Relaxed surfaces of CrTaO4 (Cmmm)

Miller indices refer to the conventional cell with roughly a = 6.5 Å, b = 6.6 Å, c = 3.0 Å. A slab's termination, or an adsorbate's site, needn't be the most stable one. Unless it was free, the lattice is the bulk crystal's, which may come from another functional.

A (010) slab (6 Cr, 24 O and 6 Ta atoms), relaxed in RPBE:
36
Lattice="3.0899 0 0 0 13.1205 0 0 0 24.2098" pbc="T T F"
O 0 -0.001 7.495
O 0 6.559 7.495
Ta 1.545 0 8.674
O 1.545 2.036 8.663
O 1.545 4.525 8.669
Ta 1.545 6.56 8.674
O 1.545 8.596 8.663
O 1.545 11.085 8.669
Cr 0 3.28 8.854
Cr 0 9.84 8.854
O 0 0.001 10.076
O 0 6.561 10.076
O 0 3.279 10.799
O 0 9.84 10.799
Cr 0 0 12.105
O 1.545 1.308 12.107
Ta 1.545 3.28 12.105
O 1.545 5.252 12.103
Cr 0 6.56 12.105
O 1.545 7.868 12.107
Ta 1.545 9.84 12.105
O 1.545 11.812 12.103
O 0 3.281 13.411
O 0 9.841 13.411
O 0 -0.001 14.134
O 0 6.56 14.134
Cr 0 3.28 15.355
Cr 0 9.841 15.355
Ta 1.545 0 15.535
O 1.545 2.035 15.541
O 1.545 4.525 15.547
Ta 1.545 6.561 15.536
O 1.545 8.595 15.541
O 1.545 11.085 15.547
O 0 0.001 16.715
O 0 6.561 16.715

A (010) slab with H added as an adsorbate (12 Cr, 1 H, 48 O and 12 Ta atoms), relaxed in RPBE with the first 44 atoms held:
73
Lattice="6.1799 0 0 0 13.1205 0 0 0 24.2098" pbc="T T F"
O 0 -0.001 6.245
O 3.09 -0.001 6.245
O 0 6.559 6.245
O 3.09 6.559 6.245
Ta 1.545 0 7.424
Ta 4.635 0 7.424
O 1.545 2.036 7.413
O 4.635 2.036 7.413
O 1.545 4.525 7.419
O 4.635 4.525 7.419
Ta 1.545 6.56 7.424
Ta 4.635 6.56 7.424
O 1.545 8.596 7.413
O 4.635 8.596 7.413
O 1.545 11.085 7.419
O 4.635 11.085 7.419
Cr 0 3.28 7.604
Cr 3.09 3.28 7.604
Cr 0 9.84 7.604
Cr 3.09 9.84 7.604
O 0 0.001 8.826
O 3.09 0.001 8.826
O 0 6.561 8.826
O 3.09 6.561 8.826
O 0 3.279 9.549
O 3.09 3.279 9.549
O 0 9.84 9.549
O 3.09 9.84 9.549
Cr 0 0 10.855
Cr 3.09 0 10.855
O 1.545 1.308 10.857
O 4.635 1.308 10.857
Ta 1.545 3.28 10.855
Ta 4.635 3.28 10.855
O 1.545 5.252 10.853
O 4.635 5.252 10.853
Cr 0 6.56 10.855
Cr 3.09 6.56 10.855
O 1.545 7.868 10.857
O 4.635 7.868 10.857
Ta 1.545 9.84 10.855
Ta 4.635 9.84 10.855
O 1.545 11.812 10.853
O 4.635 11.812 10.853
O 0 3.265 12.175
O 3.09 3.256 12.177
O 0 9.853 12.175
O 3.09 9.863 12.174
O 3.09 0.018 12.936
O 0 6.563 12.902
O 3.09 6.563 12.902
O 6.178 0.001 13.012
Cr 0 3.302 14.122
Cr 3.089 9.834 14.145
Cr 6.179 9.831 14.122
Cr 3.09 3.291 14.153
O 1.547 4.527 14.317
O 4.632 4.527 14.317
Ta 1.545 6.566 14.294
Ta 4.634 6.566 14.294
O 1.546 8.602 14.317
O 4.633 8.602 14.317
O 1.514 11.137 14.326
O 4.663 11.136 14.328
Ta 1.598 13.118 14.258
Ta 4.581 13.118 14.266
O 1.512 1.994 14.364
O 4.668 1.994 14.369
O 3.088 0.001 15.517
O 0 6.563 15.481
O 3.09 6.564 15.482
O 6.179 13.099 15.7
H 6.17 0.699 16.35

A (010) slab (12 Cr, 48 O and 12 Ta atoms), relaxed in RPBE with the first 44 atoms held:
72
Lattice="6.1799 0 0 0 13.1205 0 0 0 24.2098" pbc="T T F"
O 0 -0.001 6.245
O 3.09 -0.001 6.245
O 0 6.559 6.245
O 3.09 6.559 6.245
Ta 1.545 0 7.424
Ta 4.635 0 7.424
O 1.545 2.036 7.413
O 4.635 2.036 7.413
O 1.545 4.525 7.419
O 4.635 4.525 7.419
Ta 1.545 6.56 7.424
Ta 4.635 6.56 7.424
O 1.545 8.596 7.413
O 4.635 8.596 7.413
O 1.545 11.085 7.419
O 4.635 11.085 7.419
Cr 0 3.28 7.604
Cr 3.09 3.28 7.604
Cr 0 9.84 7.604
Cr 3.09 9.84 7.604
O 0 0.001 8.826
O 3.09 0.001 8.826
O 0 6.561 8.826
O 3.09 6.561 8.826
O 0 3.279 9.549
O 3.09 3.279 9.549
O 0 9.84 9.549
O 3.09 9.84 9.549
Cr 0 0 10.855
Cr 3.09 0 10.855
O 1.545 1.308 10.857
O 4.635 1.308 10.857
Ta 1.545 3.28 10.855
Ta 4.635 3.28 10.855
O 1.545 5.252 10.853
O 4.635 5.252 10.853
Cr 0 6.56 10.855
Cr 3.09 6.56 10.855
O 1.545 7.868 10.857
O 4.635 7.868 10.857
Ta 1.545 9.84 10.855
Ta 4.635 9.84 10.855
O 1.545 11.812 10.853
O 4.635 11.812 10.853
O 0 3.283 12.16
O 3.09 3.282 12.16
O 0 9.841 12.161
O 3.09 9.842 12.16
O 0 0 12.883
O 3.09 0 12.883
O 0 6.559 12.884
O 3.09 6.559 12.884
Cr 0 3.279 14.105
Cr 3.09 3.28 14.104
Cr 0 9.841 14.106
Cr 3.09 9.839 14.105
Ta 1.545 0 14.281
Ta 4.635 0 14.287
O 1.545 2.035 14.29
O 4.635 2.035 14.29
O 1.545 4.525 14.296
O 4.634 4.525 14.296
Ta 1.545 6.56 14.285
Ta 4.635 6.56 14.285
O 1.545 8.595 14.289
O 4.635 8.595 14.289
O 1.545 11.085 14.297
O 4.635 11.085 14.297
O 0.001 0.002 15.463
O 3.09 0.001 15.463
O 0 6.562 15.465
O 3.09 6.562 15.465
